Relaxed structures from a DFT study of Se on Sb's site at the intrinsic stacking fault on (111) in AlSb (F-43m)

They can include metastable forms, forms that only their symmetry keeps from distorting, and reference structures, such as a clean host or a free molecule. Many lattices were held, and may come from another functional. Learned potentials proposed many of the starting structures, and made any amorphous part.

A periodic cell with the fault and a point defect at one site (96 Al, 95 Sb and 1 Se atoms, charge +1), relaxed in r2SCAN:
192
Lattice="13.1117 -7.5701 0 0 15.1401 0 0 0 28.5801" pbc="T T T"
Sb 0.032 0.019 2.636
Sb 4.339 0.018 2.636
Sb 2.185 3.749 2.636
Sb 10.921 -3.781 2.664
Sb 8.738 0.006 2.659
Sb 13.108 -0.005 2.659
Sb 6.561 3.789 2.664
Sb 10.933 3.786 2.659
Sb 4.374 7.564 2.659
Sb 8.745 7.576 2.659
Sb 2.185 11.349 2.664
Sb 6.549 11.355 2.659
Al 6.546 -1.255 3.527
Al 2.185 6.297 3.527
Al 10.937 6.315 3.527
Al 8.737 -5.043 3.558
Al 13.102 -5.041 3.562
Al 10.921 -1.259 3.558
Al 4.38 2.529 3.562
Al 8.746 2.527 3.558
Al 6.561 6.311 3.558
Al 0.001 10.088 3.558
Al 4.37 10.088 3.558
Al 2.186 13.868 3.562
Sb 8.737 -5.044 6.229
Sb 2.184 -1.261 6.231
Sb 6.543 -1.254 6.206
Sb 10.922 -1.26 6.229
Sb -0.001 2.524 6.231
Sb 4.37 2.524 6.231
Sb 8.744 2.526 6.229
Sb 2.184 6.295 6.206
Sb 6.559 6.31 6.229
Sb 10.938 6.316 6.206
Sb -0.001 10.09 6.229
Sb 4.369 10.09 6.229
Al 10.923 -6.307 7.118
Al 8.731 -2.517 7.111
Al 13.109 -2.521 7.118
Al 2.185 1.262 7.123
Al 6.557 1.263 7.118
Al 10.926 1.262 7.126
Al 4.371 5.049 7.118
Al 13.11 5.045 7.118
Al 8.75 5.053 7.111
Al 2.184 8.821 7.111
Al 6.555 8.832 7.126
Al 4.37 12.615 7.118
Sb 10.925 -6.309 9.792
Sb 4.37 -2.523 9.792
Sb 8.735 -2.52 9.787
Sb 2.184 1.262 9.795
Sb 6.555 1.261 9.791
Sb 10.925 1.262 9.798
Sb -0.001 5.048 9.792
Sb 4.369 5.048 9.792
Sb 8.745 5.05 9.786
Sb 13.11 5.047 9.791
Sb 2.184 8.826 9.787
Sb 6.555 8.832 9.798
Al 13.11 -7.57 10.691
Al 6.555 -3.784 10.694
Al 10.922 -3.783 10.685
Al 4.37 0 10.691
Al 8.739 0 10.693
Al 2.184 3.786 10.691
Al 6.558 3.787 10.684
Al 10.926 3.786 10.693
Al 0 7.57 10.694
Al 4.369 7.57 10.693
Al 8.741 7.57 10.693
Al 2.184 11.352 10.684
Sb 13.11 -7.57 13.378
Sb 6.556 -3.783 13.381
Sb 10.925 -3.785 13.374
Sb 4.37 0 13.378
Sb 8.739 -0.001 13.381
Sb 2.184 3.786 13.378
Sb 6.555 3.786 13.374
Sb 10.924 3.787 13.381
Sb 0.001 7.57 13.381
Sb 4.368 7.57 13.381
Sb 8.741 7.569 13.381
Sb 2.184 11.355 13.374
Al 10.926 -6.307 14.277
Al 8.742 -2.525 14.282
Al 13.11 -2.525 14.277
Al 2.184 1.262 14.275
Al 6.554 1.263 14.277
Al 10.925 1.262 14.276
Al 4.37 5.046 14.277
Al 8.737 5.045 14.282
Al 2.184 8.835 14.282
Al 6.555 8.832 14.276
Al 0 12.617 14.277
Al 4.368 12.617 14.277
Sb 10.927 -6.308 16.968
Sb 4.371 -2.522 16.968
Sb 8.748 -2.527 16.973
Sb 2.185 1.262 16.964
Sb 6.556 1.262 16.967
Sb 10.927 1.262 16.964
Sb 0.001 5.047 16.968
Sb 4.37 5.047 16.967
Sb 8.735 5.044 16.972
Sb 2.185 8.84 16.973
Sb 6.556 8.832 16.964
Sb 0 12.618 16.967
Al 6.558 -3.785 17.856
Al 10.934 -3.789 17.87
Al 0.002 0.001 17.856
Al 4.37 0.001 17.856
Al 8.743 0 17.856
Al 2.186 3.784 17.856
Al 6.549 3.781 17.869
Al 10.925 3.785 17.856
Al 0.001 7.572 17.856
Al 4.371 7.572 17.856
Al 8.74 7.57 17.856
Al 2.186 11.364 17.869
Sb 6.559 -3.786 20.534
Sb -0.001 -0.001 20.538
Sb 4.373 -0.001 20.538
Sb 8.745 -0.001 20.534
Sb 2.186 3.787 20.538
Sb 10.925 3.784 20.534
Sb 0.001 7.573 20.534
Sb 4.371 7.573 20.534
Sb 8.74 7.569 20.534
Sb 10.939 -3.792 20.555
Sb 6.545 3.779 20.554
Sb 2.186 11.369 20.555
Al 8.744 -5.049 21.423
Al 6.561 -1.263 21.419
Al 10.93 -1.261 21.423
Al 2.186 -1.241 21.441
Al 0.019 2.513 21.441
Al 4.354 2.514 21.441
Al 8.741 2.521 21.423
Al 2.186 6.313 21.419
Al 6.554 6.309 21.423
Al 10.924 6.307 21.419
Al -0.001 10.096 21.423
Al 4.373 10.096 21.423
Sb 8.74 -5.046 24.103
Sb 2.187 -1.253 24.143
Sb 6.562 -1.264 24.098
Sb 10.926 -1.259 24.103
Sb 0.009 2.519 24.143
Sb 4.365 2.52 24.142
Sb 8.746 2.524 24.102
Sb 2.187 6.313 24.098
Sb 6.559 6.311 24.102
Sb 10.924 6.307 24.098
Sb 0.001 10.091 24.103
Sb 4.373 10.091 24.102
Al 4.382 -2.528 24.986
Al 8.745 -2.524 24.993
Al 2.188 1.262 25.045
Al 6.567 1.256 24.986
Al 10.928 1.262 24.998
Al 8.741 5.046 24.992
Al 13.104 5.042 24.986
Al 0.002 5.058 24.986
Al 4.372 5.058 24.986
Al 2.187 8.835 24.992
Al 6.558 8.832 24.998
Al 10.919 8.826 24.986
Sb 10.962 -6.294 27.661
Sb 4.343 -2.502 27.66
Sb 8.736 -2.519 27.669
Se 2.188 1.262 27.67
Sb 6.524 1.277 27.66
Sb 10.928 1.262 27.674
Sb 0.005 5.011 27.661
Sb 4.368 5.011 27.661
Sb 8.749 5.051 27.668
Sb 2.186 8.824 27.668
Sb 6.557 8.832 27.674
Sb 0.03 12.639 27.661
Al 0.041 0.023 28.547
Al 4.334 0.022 28.547
Al 2.187 3.741 28.547
Al 6.546 -3.77 28.57
Al 10.917 -3.778 28.575
Al 8.724 0.003 28.57
Al 6.568 3.792 28.575
Al 10.939 3.8 28.57
Al 0.008 7.553 28.57
Al 4.365 7.554 28.57
Al 8.761 7.573 28.57
Al 2.187 11.343 28.575
